Relaxed point defects in Yb6Nb34C39 (I4/m)

Each is one defect in a periodic cell, named by the atoms that it adds and removes. Nearby atoms may have rearranged, and its site needn't be the most stable one. Unless it was free, the lattice is the bulk crystal's, which may come from another functional.

One interstitial H atom (C39HNb34Yb6), relaxed in r2SCAN with the lattice free:
80
Lattice="-10.1158 0 0 5.0579 5.0579 9.0514 0 20.2315 18.1028" pbc="T T T"
Nb -4.067 2.027 2.256
C -9.073 2.095 2.339
Nb -6.071 3.027 4.495
C -1.008 3.037 4.529
C -8.096 4.05 4.507
Nb -3.028 4.045 4.495
C -2.964 4.014 6.698
Yb -5.059 5.058 6.72
C -7.153 6.101 6.698
C -4.015 7.153 6.698
Nb 1.999 4.038 6.767
C -0.001 5.058 6.773
Nb -2 6.078 6.767
Nb -9.125 7.085 6.781
H -5.059 5.058 9.044
Nb -0.001 5.058 9.044
C -1.943 6.111 9.044
Yb 2.988 6.083 9.044
Yb -4.033 7.127 9.044
C 0.947 7.101 9.044
Nb -1.023 8.119 9.044
C -6.112 8.173 9.044
Nb -8.12 9.093 9.044
C -3.015 9.168 9.044
C -1.021 8.109 11.296
Nb 4.037 8.116 11.32
Nb -3.032 9.124 11.307
C 2.006 9.095 11.296
C -5.059 10.116 11.315
Nb -0.001 10.116 11.283
Nb -7.085 11.107 11.307
C -2.007 11.136 11.296
C -9.096 12.122 11.296
Nb -4.039 12.115 11.32
C -0.001 10.116 13.496
Nb -2.031 11.128 13.547
Nb 1.012 12.146 13.547
Nb -5.059 10.116 13.57
C 3.037 11.123 13.559
C -4.051 12.136 13.581
Nb -6.071 13.143 13.593
C -1.008 13.153 13.559
C -8.096 14.166 13.581
Nb -3.028 14.161 13.593
C -5.059 15.174 13.643
Nb -1.02 13.174 15.819
C 4.037 13.167 15.844
C -3.052 14.153 15.844
Nb 2.026 14.182 15.832
C -0.001 15.174 15.824
C -7.065 16.194 15.844
Nb -2.028 16.165 15.832
Nb -9.097 17.173 15.819
C -4.038 17.18 15.844
Nb -5.059 15.174 15.856
C -5.059 15.174 18.095
Nb -0.001 15.174 18.095
C -2.044 16.121 18.095
Nb 3.06 16.196 18.095
C 1.053 17.116 18.095
Nb -4.036 17.17 18.095
C -6.006 18.188 18.095
Yb -1.026 18.162 18.095
Yb -8.047 19.206 18.095
C -3.116 19.178 18.095
C -1.044 18.137 20.442
Nb 4.065 18.205 20.359
Nb -3.059 19.212 20.372
C 2.094 19.188 20.442
C -5.059 20.231 20.366
Yb -0.001 20.231 20.419
Nb -7.058 21.251 20.372
C -2.096 21.275 20.442
Nb -5.059 20.231 22.621
Nb -2.031 21.244 22.644
C 3.037 21.239 22.632
C -4.051 22.252 22.61
Nb 1.012 22.262 22.644
C 4.014 23.194 24.801
Nb -0.992 23.262 24.883
